Relaxed point defects in Zr2GeS4Se (Pnma)

Each is one defect in a periodic cell, named by the atoms that it adds and removes. Nearby atoms may have rearranged, and its site needn't be the most stable one. Unless it was free, the lattice is the bulk crystal's, which may come from another functional.

Zr in place of one Se atom (Ge12S48Se11Zr25, charge +4), loosely relaxed in r2SCAN+rVV10:
96
Lattice="-8.8439 3.6908 0 0 11.0725 0 0 3.6908 -23.6455" pbc="T T T"
S -5.877 8.324 -23.086
S -5.85 11.991 -22.94
S -5.843 15.716 -22.936
Zr -7.618 13.856 -22.652
Zr -7.725 10.2 -22.618
Zr -7.71 17.517 -22.638
S -0.53 4.625 -22.173
S -0.509 8.343 -22.155
S -0.503 11.992 -22.162
Zr -5.276 8.332 -20.788
S -3.423 13.856 -20.842
S -3.367 10.088 -20.564
S -3.361 6.572 -20.511
Zr -5.19 12.033 -20.531
Zr -5.18 15.683 -20.523
S -6.902 6.524 -20.108
S -6.896 10.117 -20.1
S -6.899 13.863 -20.084
Ge -2.897 13.855 -18.501
Ge -3.757 6.827 -18.314
Ge -3.62 9.877 -18.332
Se -4.595 12.06 -17.811
Se -4.609 15.667 -17.789
Se -0.301 11.919 -17.651
Se -0.281 4.675 -17.613
Se -0.058 8.211 -17.504
Ge -7.493 6.453 -17.29
Ge -7.342 13.861 -17.09
Ge -7.315 10.007 -16.977
Zr -3.95 8.326 -16.045
S -2.431 6.517 -15.356
S -2.465 13.824 -15.375
S -2.417 10.086 -15.343
Zr -0.688 4.525 -14.951
Zr -0.652 12.072 -14.958
S -7.773 6.458 -14.762
Zr -0.457 8.293 -14.827
S -7.787 10.041 -14.564
S -7.762 13.908 -14.648
S -4.882 8.3 -13.614
S -4.92 4.632 -13.329
S -4.913 11.944 -13.311
Zr -3.258 13.832 -12.89
Zr -3.172 6.415 -12.789
Zr -3.158 10.178 -12.765
S -1.455 4.6 -12.525
S -1.438 8.288 -12.474
S -1.434 11.982 -12.538
S -7.399 6.451 -11.27
S -7.39 10.141 -11.241
S -7.385 13.822 -11.242
Zr -5.691 4.591 -10.806
Zr -5.678 11.999 -10.785
Zr -5.772 8.292 -10.704
S -3.927 6.489 -10.44
S -3.921 10.087 -10.425
S -3.895 13.834 -10.439
S -1.03 4.609 -9.103
S -1.012 8.311 -9.077
S -1.02 11.963 -9.095
Zr -8.173 6.422 -8.76
Zr -8.162 10.154 -8.744
Zr -8.098 13.825 -8.733
S -6.33 4.619 -8.373
S -6.349 8.283 -8.35
S -6.324 11.97 -8.357
Ge -1.476 4.615 -6.719
Ge -1.426 8.318 -6.681
Ge -1.441 11.98 -6.697
Se -8.65 6.458 -6.156
Se -8.639 10.126 -6.14
Se -8.602 13.839 -6.124
Se -4.208 2.763 -5.719
Se -4.194 6.473 -5.717
Se -4.22 10.147 -5.717
Ge -5.84 4.63 -5.137
Ge -5.854 8.309 -5.088
Ge -5.859 12.005 -5.11
S -1.87 4.615 -3.49
S -1.868 8.308 -3.498
S -1.875 12 -3.494
Zr -3.673 2.765 -3.103
Zr -3.667 6.459 -3.106
Zr -3.67 10.15 -3.106
S -5.397 4.624 -2.764
S -5.391 8.305 -2.728
S -5.395 12 -2.74
S -8.286 6.473 -1.408
S -8.277 10.161 -1.418
S -8.288 13.846 -1.415
Zr -1.237 0.936 -1.054
Zr -1.235 4.632 -1.062
Zr -1.243 8.308 -1.066
S -2.938 2.783 -0.601
S -2.94 6.467 -0.598
S -2.937 10.154 -0.618

Zr in place of one Se atom (Ge12S48Se11Zr25, charge -2, atomic moments summing to 1.2 μB), relaxed in r2SCAN+rVV10:
96
Lattice="-8.8439 3.6908 0 0 11.0725 0 0 3.6908 -23.6455" pbc="T T T"
S -5.972 8.342 -23.146
S -5.922 12.049 -23.034
S -5.862 15.743 -22.877
Zr -7.674 10.207 -22.65
Zr -7.615 13.903 -22.607
Zr -7.614 17.569 -22.564
S -0.569 4.666 -22.222
S -0.556 8.353 -22.224
S -0.557 12.015 -22.228
S -3.514 10.246 -21.084
Zr -5.222 8.382 -20.716
S -3.527 13.969 -20.704
Zr -5.23 12.041 -20.545
Zr -5.272 15.752 -20.268
S -6.982 10.174 -20.182
S -7.089 6.528 -20.132
S -7.044 13.851 -20.128
S -3.537 6.668 -20.023
Ge -3.133 9.971 -18.757
Ge -3.247 13.866 -18.276
Ge -4.673 7.927 -18.176
Se -4.727 11.803 -17.951
Se -5.003 15.545 -17.677
Se -0.359 4.553 -17.608
Se -0.263 8.149 -17.611
Se -0.268 11.903 -17.603
Ge -7.503 6.427 -17.191
Ge -7.489 9.984 -17.073
Ge -7.401 13.759 -17.113
S -2.549 6.33 -15.456
Zr -4.081 8.209 -15.542
S -2.554 10.132 -15.41
S -2.51 13.76 -15.306
Zr -0.765 8.228 -14.965
Zr -0.81 4.635 -14.912
Zr -0.675 11.961 -14.94
S -7.842 6.425 -14.747
S -7.829 10.077 -14.665
S -7.832 13.756 -14.707
S -4.891 4.547 -13.276
S -5.011 8.268 -13.271
S -4.873 11.93 -13.254
Zr -3.164 6.433 -12.911
Zr -3.131 10.087 -12.819
Zr -3.095 13.793 -12.847
S -1.401 8.229 -12.471
S -1.369 11.925 -12.478
S -1.396 4.537 -12.443
S -7.263 6.409 -11.203
S -7.268 10.115 -11.19
S -7.264 13.797 -11.193
Zr -5.499 4.579 -10.796
Zr -5.461 8.24 -10.812
Zr -5.522 11.946 -10.79
S -3.775 6.388 -10.351
S -3.786 13.789 -10.356
S -3.776 10.114 -10.334
S -0.861 4.579 -9.073
S -0.868 8.27 -9.066
S -0.864 11.97 -9.076
Zr -7.947 6.43 -8.771
Zr -7.952 10.096 -8.771
Zr -7.979 13.801 -8.758
S -6.216 4.575 -8.315
S -6.205 8.265 -8.31
S -6.219 11.958 -8.308
Ge -1.335 4.595 -6.71
Ge -1.349 8.29 -6.709
Ge -1.342 11.986 -6.717
Se -8.551 6.432 -6.109
Se -8.56 10.127 -6.105
Se -8.56 13.819 -6.109
Se -4.141 6.457 -5.778
Se -4.152 10.164 -5.757
Se -4.156 2.765 -5.749
Ge -5.801 4.631 -5.23
Ge -5.793 8.315 -5.237
Ge -5.811 12.009 -5.197
S -1.879 4.618 -3.526
S -1.881 8.324 -3.529
S -1.891 12.012 -3.515
Zr -3.659 2.776 -3.102
Zr -3.638 6.473 -3.13
Zr -3.649 10.154 -3.111
S -5.394 4.635 -2.837
S -5.392 8.313 -2.835
S -5.396 12.008 -2.8
S -8.337 6.491 -1.486
S -8.301 10.18 -1.457
S -8.324 13.874 -1.466
Zr -1.22 4.654 -1.054
Zr -1.215 0.938 -1.038
Zr -1.173 8.349 -1.041
S -2.952 6.491 -0.685
S -2.962 2.801 -0.638
S -2.959 10.165 -0.649

Zr in place of one Se atom (Ge12S48Se11Zr25, charge -4), loosely relaxed in r2SCAN+rVV10:
96
Lattice="-8.8439 3.6908 0 0 11.0725 0 0 3.6908 -23.6455" pbc="T T T"
S -5.949 8.348 -23.07
S -5.907 12.05 -23.035
S -5.9 15.731 -22.971
Zr -7.632 10.181 -22.652
Zr -7.62 13.895 -22.6
Zr -7.615 17.564 -22.588
S -0.567 8.352 -22.257
S -0.573 12.011 -22.25
S -0.571 4.657 -22.249
S -3.553 10.198 -20.909
S -3.589 6.588 -20.659
S -3.513 13.904 -20.728
Zr -5.296 8.327 -20.555
Zr -5.265 12.05 -20.528
Zr -5.186 15.798 -20.377
S -7.12 6.464 -20.157
S -7.102 10.25 -20.223
S -7.042 13.873 -20.162
Ge -3.419 9.974 -18.54
Ge -3.247 13.944 -18.283
Se -4.841 11.957 -17.89
Ge -5.502 8.48 -17.841
Se -4.892 15.723 -17.783
Se -0.397 4.509 -17.609
Se -0.202 8.138 -17.632
Se -0.309 11.819 -17.58
Ge -7.54 6.355 -17.107
Ge -7.561 9.913 -17.082
Ge -7.403 13.758 -17.014
Zr -4.078 8.25 -15.487
S -2.587 6.329 -15.418
S -2.579 10.152 -15.409
S -2.476 13.766 -15.286
Zr -0.797 4.676 -14.89
Zr -0.889 8.246 -14.928
Zr -0.75 11.77 -14.898
S -7.894 6.385 -14.752
S -7.754 10.097 -14.768
S -7.798 13.71 -14.64
S -4.854 4.546 -13.259
S -4.85 11.914 -13.257
S -5.007 8.224 -13.238
Zr -3.109 6.453 -12.869
Zr -3.121 9.99 -12.851
Zr -3.051 13.747 -12.868
S -1.368 4.536 -12.442
S -1.316 8.218 -12.414
S -1.361 11.915 -12.433
S -7.233 6.404 -11.19
S -7.233 10.097 -11.194
S -7.214 13.785 -11.177
Zr -5.439 4.58 -10.822
Zr -5.382 8.252 -10.811
Zr -5.436 11.911 -10.809
S -3.727 6.385 -10.304
S -3.72 10.109 -10.294
S -3.756 13.782 -10.345
S -0.812 4.578 -9.078
S -0.825 8.268 -9.06
S -0.817 11.972 -9.066
Zr -7.882 6.432 -8.79
Zr -7.897 10.096 -8.786
Zr -7.927 13.801 -8.769
S -6.178 4.572 -8.307
S -6.169 8.27 -8.287
S -6.183 11.954 -8.304
Ge -1.303 4.595 -6.723
Ge -1.317 8.291 -6.717
Ge -1.313 11.983 -6.719
Se -8.535 6.431 -6.098
Se -8.54 10.128 -6.102
Se -8.537 13.816 -6.095
Se -4.133 2.767 -5.769
Se -4.129 6.461 -5.777
Se -4.133 10.154 -5.769
Ge -5.785 4.631 -5.255
Ge -5.788 8.315 -5.267
Ge -5.789 12.009 -5.238
S -1.88 4.628 -3.544
S -1.878 8.317 -3.544
S -1.881 12.006 -3.539
Zr -3.635 2.777 -3.117
Zr -3.626 6.468 -3.117
Zr -3.638 10.151 -3.119
S -5.381 8.316 -2.851
S -5.381 4.629 -2.848
S -5.381 12.008 -2.833
S -8.327 6.492 -1.524
S -8.307 10.179 -1.485
S -8.314 13.869 -1.503
Zr -1.189 0.942 -1.057
Zr -1.188 4.639 -1.051
Zr -1.167 8.345 -1.057
S -2.947 2.788 -0.669
S -2.945 6.487 -0.681
S -2.947 10.171 -0.667

Zr in place of one Se atom (Ge12S48Se11Zr25, charge +1, atomic moments summing to 0.6 μB), relaxed in r2SCAN+rVV10:
96
Lattice="-8.8439 3.6908 0 0 11.0725 0 0 3.6908 -23.6455" pbc="T T T"
S -5.817 8.215 -23.23
S -5.78 11.923 -22.983
S -5.748 15.608 -22.93
Zr -7.537 10.054 -22.693
Zr -7.541 13.787 -22.603
Zr -7.496 17.469 -22.617
S -0.405 4.553 -22.19
S -0.403 8.217 -22.21
S -0.414 11.934 -22.206
S -3.256 10.195 -21.147
Zr -4.827 8.22 -20.927
Zr -5.033 11.91 -20.583
S -3.328 13.796 -20.612
S -3.193 6.363 -20.525
Zr -5.135 15.601 -20.44
S -6.778 6.504 -20.178
S -6.727 9.92 -20.188
S -6.848 13.717 -20.116
Ge -2.905 9.882 -18.798
Ge -3.78 7.022 -18.367
Ge -3.053 13.905 -18.206
Zr -5.656 8.962 -18.106
Se -4.629 11.488 -17.896
Se -4.739 15.679 -17.776
Se -0.692 4.644 -17.662
Se -0.303 8.427 -17.608
Se -0.105 12.091 -17.63
Ge -7.614 6.755 -17.074
Ge -7.869 10.152 -17.007
Ge -7.334 13.886 -16.996
S -2.627 6.569 -15.328
S -2.559 10.217 -15.332
S -2.63 13.825 -15.298
Zr -0.984 4.663 -14.932
Zr -0.835 8.385 -14.895
Zr -0.781 12.036 -14.918
S -7.946 6.603 -14.72
S -7.97 10.158 -14.683
S -7.895 13.896 -14.621
S -5.001 4.643 -13.259
S -4.996 8.372 -13.273
S -4.985 12.026 -13.251
Zr -3.299 6.513 -12.851
Zr -3.248 10.197 -12.822
Zr -3.274 13.877 -12.807
S -1.528 4.665 -12.479
S -1.502 8.345 -12.462
S -1.472 12.044 -12.485
S -7.399 6.489 -11.192
S -7.401 10.179 -11.189
S -7.396 13.864 -11.177
Zr -5.679 4.648 -10.759
Zr -5.679 8.336 -10.759
Zr -5.674 12.023 -10.752
S -3.917 6.497 -10.378
S -3.906 10.179 -10.37
S -3.914 13.871 -10.357
S -1.004 4.626 -9.039
S -1.003 8.321 -9.03
S -1.001 12.005 -9.032
Zr -8.115 6.466 -8.713
Zr -8.116 10.159 -8.712
Zr -8.107 13.846 -8.705
S -6.327 4.63 -8.309
S -6.33 8.32 -8.314
S -6.328 12.003 -8.304
Ge -1.427 4.623 -6.652
Ge -1.414 8.324 -6.64
Ge -1.414 12.003 -6.643
Se -8.611 6.463 -6.088
Se -8.619 10.147 -6.085
Se -8.6 13.845 -6.077
Se -4.164 2.708 -5.714
Se -4.154 6.429 -5.746
Se -4.182 10.116 -5.699
Ge -5.785 4.583 -5.152
Ge -5.806 8.265 -5.105
Ge -5.818 11.966 -5.078
S -1.809 4.544 -3.507
S -1.817 8.26 -3.509
S -1.827 11.939 -3.488
Zr -3.601 2.712 -3.08
Zr -3.573 6.401 -3.118
Zr -3.601 10.086 -3.076
S -5.326 4.574 -2.786
S -5.321 8.24 -2.741
S -5.326 11.945 -2.714
S -8.215 6.383 -1.474
S -8.231 13.779 -1.462
S -8.195 10.084 -1.431
Zr -1.137 0.847 -1.038
Zr -1.116 4.555 -1.049
Zr -1.098 8.252 -1.048
S -2.842 6.395 -0.671
S -2.854 2.715 -0.611
S -2.853 10.079 -0.604

Zr in place of one Se atom (Ge12S48Se11Zr25, charge +3, atomic moments summing to 0.6 μB), relaxed in r2SCAN+rVV10:
96
Lattice="-8.8439 3.6908 0 0 11.0725 0 0 3.6908 -23.6455" pbc="T T T"
S -5.875 8.316 -23.076
S -5.85 11.995 -22.951
S -5.841 15.718 -22.948
Zr -7.707 10.202 -22.612
Zr -7.6 13.86 -22.644
Zr -7.697 17.509 -22.632
S -0.524 4.624 -22.18
S -0.503 8.343 -22.162
S -0.504 11.99 -22.161
Zr -5.276 8.331 -20.767
S -3.424 13.859 -20.846
S -3.37 10.09 -20.579
S -3.361 6.564 -20.539
Zr -5.183 12.036 -20.523
Zr -5.178 15.688 -20.514
S -6.91 6.519 -20.117
S -6.901 10.124 -20.114
S -6.904 13.862 -20.103
Ge -2.91 13.857 -18.488
Ge -3.735 6.83 -18.327
Ge -3.621 9.863 -18.333
Se -4.606 12.063 -17.833
Se -4.627 15.667 -17.814
Se -0.259 4.681 -17.604
Se -0.054 8.206 -17.564
Se -0.293 11.926 -17.647
Ge -7.495 6.457 -17.211
Ge -7.364 13.851 -17.023
Ge -7.314 10.028 -16.902
Zr -3.99 8.315 -16.047
S -2.471 13.834 -15.363
S -2.496 6.442 -15.349
S -2.497 10.16 -15.337
Zr -0.68 12.027 -14.958
Zr -0.693 4.572 -14.947
Zr -0.649 8.303 -14.94
S -7.799 6.448 -14.744
S -7.815 10.107 -14.555
S -7.797 13.858 -14.64
S -4.881 8.299 -13.57
S -4.921 4.629 -13.31
S -4.914 11.952 -13.298
Zr -3.239 13.832 -12.908
Zr -3.159 6.424 -12.792
Zr -3.149 10.17 -12.769
S -1.447 4.6 -12.511
S -1.434 8.291 -12.497
S -1.429 11.986 -12.526
S -7.389 6.445 -11.268
S -7.383 10.143 -11.243
S -7.375 13.824 -11.236
Zr -5.662 4.588 -10.811
Zr -5.747 8.292 -10.752
Zr -5.656 12 -10.798
S -3.92 6.485 -10.427
S -3.917 10.092 -10.416
S -3.886 13.832 -10.431
S -1.013 4.607 -9.104
S -0.995 8.305 -9.083
S -1.004 11.966 -9.099
Zr -8.146 6.424 -8.769
Zr -8.134 10.149 -8.756
Zr -8.081 13.823 -8.741
S -6.323 4.616 -8.362
S -6.327 8.282 -8.373
S -6.318 11.97 -8.351
Ge -1.462 4.614 -6.729
Ge -1.417 8.313 -6.696
Ge -1.433 11.98 -6.71
Se -8.644 6.456 -6.154
Se -8.632 10.125 -6.142
Se -8.605 13.838 -6.121
Se -4.205 2.763 -5.715
Se -4.196 6.472 -5.714
Se -4.215 10.146 -5.713
Ge -5.841 4.628 -5.138
Ge -5.853 8.31 -5.094
Ge -5.856 12.005 -5.115
S -1.871 4.614 -3.488
S -1.869 8.308 -3.491
S -1.874 11.999 -3.492
Zr -3.668 2.763 -3.097
Zr -3.665 6.457 -3.102
Zr -3.666 10.152 -3.101
S -5.394 4.62 -2.761
S -5.388 8.306 -2.73
S -5.394 12 -2.74
S -8.285 6.472 -1.41
S -8.276 10.161 -1.42
S -8.286 13.848 -1.419
Zr -1.224 4.632 -1.057
Zr -1.23 8.309 -1.058
Zr -1.228 0.934 -1.049
S -2.932 2.783 -0.599
S -2.933 6.468 -0.598
S -2.931 10.153 -0.615

Zr in place of one Se atom (Ge12S48Se11Zr25, charge -1, atomic moments summing to 1.8 μB), loosely relaxed in r2SCAN+rVV10:
96
Lattice="-8.8439 3.6908 0 0 11.0725 0 0 3.6908 -23.6455" pbc="T T T"
S -5.956 8.327 -23.142
S -5.909 12.034 -23.02
S -5.844 15.733 -22.858
Zr -7.668 10.192 -22.648
Zr -7.606 13.893 -22.614
Zr -7.612 17.56 -22.577
S -0.559 4.654 -22.203
S -0.537 8.34 -22.203
S -0.545 12.006 -22.221
S -3.495 10.22 -21.041
Zr -5.212 8.375 -20.718
S -3.517 13.95 -20.644
Zr -5.222 12.016 -20.538
Zr -5.265 15.741 -20.265
S -6.983 10.152 -20.176
S -7.081 6.52 -20.146
S -7.03 13.837 -20.126
S -3.533 6.659 -19.976
Ge -3.141 9.979 -18.685
Ge -4.726 7.922 -18.162
Ge -3.302 13.862 -18.207
Se -4.773 11.797 -17.922
Se -0.437 4.563 -17.645
Se -0.341 8.172 -17.647
Se -0.316 11.912 -17.643
Se -5.07 15.557 -17.647
Ge -7.534 6.441 -17.346
Ge -7.543 10.011 -17.194
Ge -7.414 13.785 -17.233
Zr -4.043 8.215 -15.535
S -2.526 6.312 -15.401
S -2.519 10.141 -15.39
S -2.478 13.76 -15.309
Zr -0.714 4.566 -14.969
Zr -0.708 8.228 -15.005
Zr -0.645 11.936 -14.973
S -7.794 6.417 -14.846
S -7.784 10.07 -14.751
S -7.782 13.76 -14.785
S -4.85 4.57 -13.27
S -4.967 8.251 -13.261
S -4.841 11.932 -13.256
Zr -3.081 13.785 -12.854
Zr -3.105 6.404 -12.825
Zr -3.103 10.096 -12.795
S -1.356 4.559 -12.484
S -1.359 8.244 -12.511
S -1.339 11.942 -12.495
S -7.258 6.424 -11.216
S -7.256 10.122 -11.208
S -7.256 13.808 -11.205
Zr -5.516 4.586 -10.797
Zr -5.502 8.275 -10.77
Zr -5.519 11.965 -10.778
S -3.783 13.806 -10.367
S -3.775 6.42 -10.348
S -3.775 10.127 -10.33
S -0.877 4.595 -9.096
S -0.885 8.287 -9.092
S -0.879 11.981 -9.091
Zr -7.974 6.437 -8.775
Zr -7.985 10.123 -8.767
Zr -7.996 13.818 -8.754
S -6.226 4.59 -8.327
S -6.225 8.285 -8.314
S -6.232 11.974 -8.316
Ge -1.37 4.602 -6.731
Ge -1.37 8.304 -6.727
Ge -1.364 11.997 -6.725
Se -8.572 6.448 -6.127
Se -8.586 10.133 -6.125
Se -8.578 13.831 -6.119
Se -4.157 6.463 -5.757
Se -4.175 2.762 -5.732
Se -4.172 10.163 -5.728
Ge -5.81 4.631 -5.196
Ge -5.808 8.312 -5.18
Ge -5.828 12.007 -5.152
S -1.88 4.613 -3.508
S -1.881 8.317 -3.519
S -1.891 12.009 -3.499
Zr -3.662 2.772 -3.086
Zr -3.638 6.469 -3.114
Zr -3.644 10.149 -3.091
S -5.396 4.634 -2.814
S -5.391 8.31 -2.797
S -5.394 12 -2.768
S -8.326 6.474 -1.469
S -8.329 13.862 -1.458
S -8.303 10.166 -1.446
Zr -1.218 0.931 -1.017
Zr -1.218 4.634 -1.034
Zr -1.182 8.335 -1.029
S -2.948 6.473 -0.662
S -2.966 2.792 -0.619
S -2.955 10.159 -0.625

Zr in place of one Se atom (Ge12S48Se11Zr25, charge -3, atomic moments summing to 0.6 μB), loosely relaxed in r2SCAN+rVV10:
96
Lattice="-8.8439 3.6908 0 0 11.0725 0 0 3.6908 -23.6455" pbc="T T T"
S -5.953 8.349 -23.053
S -5.911 12.055 -23.024
S -5.902 15.738 -22.956
Zr -7.64 10.186 -22.632
Zr -7.627 13.902 -22.594
Zr -7.627 17.566 -22.582
S -0.571 4.661 -22.234
S -0.565 8.356 -22.242
S -0.575 12.019 -22.23
S -3.549 10.198 -20.868
S -3.514 13.918 -20.733
S -3.584 6.594 -20.625
Zr -5.293 8.332 -20.548
Zr -5.265 12.063 -20.532
Zr -5.192 15.81 -20.383
S -7.085 10.258 -20.203
S -7.12 6.474 -20.146
S -7.036 13.884 -20.149
Ge -3.393 9.986 -18.498
Ge -3.238 13.96 -18.304
Se -4.818 11.974 -17.889
Ge -5.491 8.519 -17.814
Se -4.911 15.721 -17.773
Se -0.369 4.5 -17.618
Se -0.201 8.139 -17.624
Se -0.296 11.855 -17.586
Ge -7.479 6.36 -17.171
Ge -7.552 9.919 -17.096
Ge -7.386 13.782 -17.084
Zr -4.043 8.24 -15.512
S -2.51 6.333 -15.431
S -2.512 10.134 -15.407
S -2.496 13.759 -15.311
Zr -0.769 4.574 -14.897
Zr -0.772 8.246 -14.919
Zr -0.723 11.861 -14.903
S -7.839 6.377 -14.772
S -7.763 10.056 -14.765
S -7.801 13.749 -14.675
S -4.852 4.534 -13.272
S -4.978 8.209 -13.277
S -4.857 11.913 -13.279
Zr -3.107 6.402 -12.879
Zr -3.129 10.022 -12.861
Zr -3.07 13.738 -12.848
S -1.361 4.508 -12.448
S -1.353 8.214 -12.439
S -1.358 11.922 -12.439
S -7.237 6.394 -11.206
S -7.235 10.092 -11.209
S -7.223 13.777 -11.192
Zr -5.47 4.573 -10.81
Zr -5.396 8.243 -10.841
Zr -5.462 11.904 -10.804
S -3.763 13.776 -10.362
S -3.739 6.376 -10.333
S -3.736 10.102 -10.317
S -0.83 4.571 -9.085
S -0.842 8.258 -9.07
S -0.832 11.966 -9.071
Zr -7.902 6.429 -8.792
Zr -7.915 10.083 -8.785
Zr -7.95 13.792 -8.771
S -6.19 4.565 -8.317
S -6.172 8.263 -8.311
S -6.193 11.944 -8.318
Ge -1.313 4.588 -6.723
Ge -1.327 8.279 -6.719
Ge -1.322 11.982 -6.719
Se -8.534 6.428 -6.11
Se -8.54 10.117 -6.11
Se -8.545 13.81 -6.108
Se -4.139 2.769 -5.758
Se -4.134 6.457 -5.77
Se -4.136 10.158 -5.763
Ge -5.788 8.316 -5.256
Ge -5.793 4.629 -5.238
Ge -5.795 12.01 -5.223
S -1.886 4.628 -3.53
S -1.885 8.32 -3.527
S -1.884 12.008 -3.526
Zr -3.646 2.776 -3.109
Zr -3.641 6.467 -3.114
Zr -3.65 10.157 -3.115
S -5.393 4.627 -2.835
S -5.392 8.319 -2.841
S -5.395 12.011 -2.821
S -8.333 6.495 -1.488
S -8.31 10.18 -1.461
S -8.322 13.873 -1.471
Zr -1.209 0.947 -1.047
Zr -1.206 4.645 -1.044
Zr -1.184 8.342 -1.046
S -2.958 2.795 -0.654
S -2.956 6.49 -0.665
S -2.957 10.171 -0.655

Zr in place of one Ge atom (Ge11S48Se12Zr25, charge +2), relaxed in r2SCAN+rVV10:
96
Lattice="-8.8439 3.6908 0 0 11.0725 0 0 3.6908 -23.6455" pbc="T T T"
S -5.743 11.98 -22.953
S -5.787 15.688 -22.973
S -5.753 8.301 -22.931
Zr -7.56 17.522 -22.651
Zr -7.551 10.149 -22.615
Zr -7.539 13.839 -22.644
S -0.42 4.614 -22.186
S -0.416 8.301 -22.186
S -0.412 11.982 -22.172
S -3.346 13.862 -20.762
S -3.373 6.453 -20.664
Zr -5.123 8.293 -20.507
S -3.22 10.107 -20.49
Zr -5.061 12.003 -20.534
Zr -5.132 15.689 -20.519
S -6.89 6.486 -20.129
S -6.84 10.173 -20.133
S -6.852 13.784 -20.133
Ge -3.029 13.922 -18.366
Ge -3.173 6.387 -18.233
Zr -2.783 10.127 -18.037
Se -4.597 12.015 -17.794
Se -0.597 11.971 -17.799
Se -4.83 15.633 -17.837
Se -0.317 4.642 -17.679
Se -0.61 8.329 -17.749
Se -4.8 8.354 -17.725
Ge -7.519 6.464 -17.263
Ge -7.73 13.823 -17.288
Ge -7.555 10.165 -17.213
S -2.665 10.158 -15.395
S -2.576 6.442 -15.335
S -2.573 13.876 -15.347
Zr -0.781 4.623 -14.953
Zr -0.851 12.033 -14.963
Zr -0.858 8.3 -14.947
S -7.957 13.848 -14.862
S -7.896 6.431 -14.828
S -7.901 10.194 -14.803
S -4.976 4.621 -13.284
S -4.985 8.303 -13.288
S -4.987 12.005 -13.29
Zr -3.266 13.86 -12.856
Zr -3.26 6.452 -12.844
Zr -3.321 10.156 -12.813
S -1.484 11.976 -12.56
S -1.473 4.615 -12.512
S -1.488 8.338 -12.541
S -7.393 6.45 -11.208
S -7.403 10.15 -11.205
S -7.393 13.852 -11.209
Zr -5.661 4.616 -10.761
Zr -5.7 8.294 -10.774
Zr -5.701 12.011 -10.779
S -3.899 6.468 -10.395
S -3.909 10.152 -10.406
S -3.898 13.834 -10.403
S -0.995 4.611 -9.057
S -0.993 8.306 -9.06
S -0.994 11.996 -9.063
Zr -8.11 6.45 -8.715
Zr -8.112 10.142 -8.717
Zr -8.109 13.837 -8.715
S -6.313 4.61 -8.322
S -6.317 8.302 -8.329
S -6.317 11.993 -8.332
Ge -1.424 4.622 -6.67
Ge -1.424 8.311 -6.674
Ge -1.426 12.004 -6.676
Se -8.618 6.456 -6.097
Se -8.617 10.15 -6.096
Se -8.62 13.84 -6.098
Se -4.18 2.765 -5.688
Se -4.18 6.452 -5.686
Se -4.182 10.143 -5.691
Ge -5.819 4.617 -5.077
Ge -5.82 8.305 -5.079
Ge -5.817 12.001 -5.083
S -1.83 4.603 -3.481
S -1.828 8.292 -3.478
S -1.829 11.987 -3.481
Zr -3.608 2.755 -3.067
Zr -3.613 6.441 -3.066
Zr -3.611 10.139 -3.072
S -5.34 4.605 -2.708
S -5.337 8.298 -2.713
S -5.339 11.989 -2.716
S -8.217 6.451 -1.424
S -8.223 10.14 -1.435
S -8.223 13.838 -1.438
Zr -1.146 0.921 -1.034
Zr -1.14 4.602 -1.034
Zr -1.155 8.299 -1.038
S -2.863 2.76 -0.594
S -2.859 6.452 -0.591
S -2.863 10.143 -0.599

Zr in place of one Ge atom (Ge11S48Se12Zr25, charge +1, atomic moments summing to 0.6 μB), relaxed in r2SCAN+rVV10:
96
Lattice="-8.8439 3.6908 0 0 11.0725 0 0 3.6908 -23.6455" pbc="T T T"
S -5.793 15.687 -22.976
S -5.754 8.305 -22.924
S -5.749 11.98 -22.948
Zr -7.534 10.148 -22.601
Zr -7.533 13.832 -22.625
Zr -7.549 17.53 -22.625
S -0.425 4.617 -22.188
S -0.421 8.298 -22.187
S -0.415 11.985 -22.179
S -3.353 13.859 -20.771
S -3.382 6.452 -20.67
Zr -5.113 8.309 -20.479
S -3.235 10.11 -20.489
Zr -5.051 11.982 -20.508
Zr -5.138 15.686 -20.515
S -6.896 6.484 -20.126
S -6.859 10.172 -20.123
S -6.861 13.786 -20.134
Ge -3.058 13.912 -18.374
Ge -3.197 6.394 -18.237
Zr -2.792 10.125 -17.993
Se -0.603 8.331 -17.758
Se -4.633 12.03 -17.796
Se -0.597 11.962 -17.804
Se -4.849 15.632 -17.841
Se -0.331 4.637 -17.672
Se -4.823 8.33 -17.718
Ge -7.724 13.822 -17.291
Ge -7.543 6.453 -17.219
Ge -7.576 10.165 -17.175
S -2.716 10.163 -15.391
S -2.597 13.879 -15.359
S -2.599 6.439 -15.345
Zr -0.795 4.624 -14.967
Zr -0.893 8.318 -14.966
Zr -0.884 12.02 -14.977
S -7.977 13.849 -14.879
S -7.913 6.43 -14.803
S -7.922 10.197 -14.782
S -4.98 4.62 -13.285
S -4.985 8.304 -13.292
S -4.988 12.007 -13.289
Zr -3.253 6.456 -12.857
Zr -3.258 13.856 -12.872
Zr -3.303 10.155 -12.822
S -1.494 11.986 -12.552
S -1.475 4.616 -12.521
S -1.5 8.325 -12.534
S -7.388 6.455 -11.21
S -7.394 10.151 -11.207
S -7.39 13.849 -11.213
Zr -5.643 4.615 -10.784
Zr -5.672 8.297 -10.793
Zr -5.674 12.009 -10.794
S -3.894 6.465 -10.39
S -3.896 10.154 -10.395
S -3.892 13.837 -10.4
S -0.979 4.611 -9.061
S -0.978 8.307 -9.064
S -0.981 11.996 -9.067
Zr -8.088 6.447 -8.729
Zr -8.09 10.142 -8.728
Zr -8.086 13.838 -8.731
S -6.304 4.61 -8.327
S -6.306 8.301 -8.334
S -6.306 11.995 -8.334
Ge -1.412 4.623 -6.679
Ge -1.414 8.31 -6.683
Ge -1.417 12.005 -6.685
Se -8.614 6.456 -6.1
Se -8.61 10.15 -6.098
Se -8.617 13.841 -6.103
Se -4.175 2.766 -5.69
Se -4.175 6.453 -5.687
Se -4.177 10.142 -5.693
Ge -5.814 4.618 -5.081
Ge -5.815 8.306 -5.084
Ge -5.811 12 -5.088
S -1.825 4.606 -3.481
S -1.822 8.293 -3.482
S -1.825 11.987 -3.483
Zr -3.599 2.756 -3.066
Zr -3.601 6.445 -3.062
Zr -3.6 10.137 -3.07
S -5.33 4.608 -2.71
S -5.331 8.299 -2.715
S -5.33 11.988 -2.719
S -8.213 6.455 -1.422
S -8.22 10.141 -1.432
S -8.221 13.836 -1.431
Zr -1.132 0.923 -1.03
Zr -1.13 4.606 -1.028
Zr -1.143 8.298 -1.032
S -2.858 2.761 -0.598
S -2.858 6.452 -0.592
S -2.858 10.145 -0.601
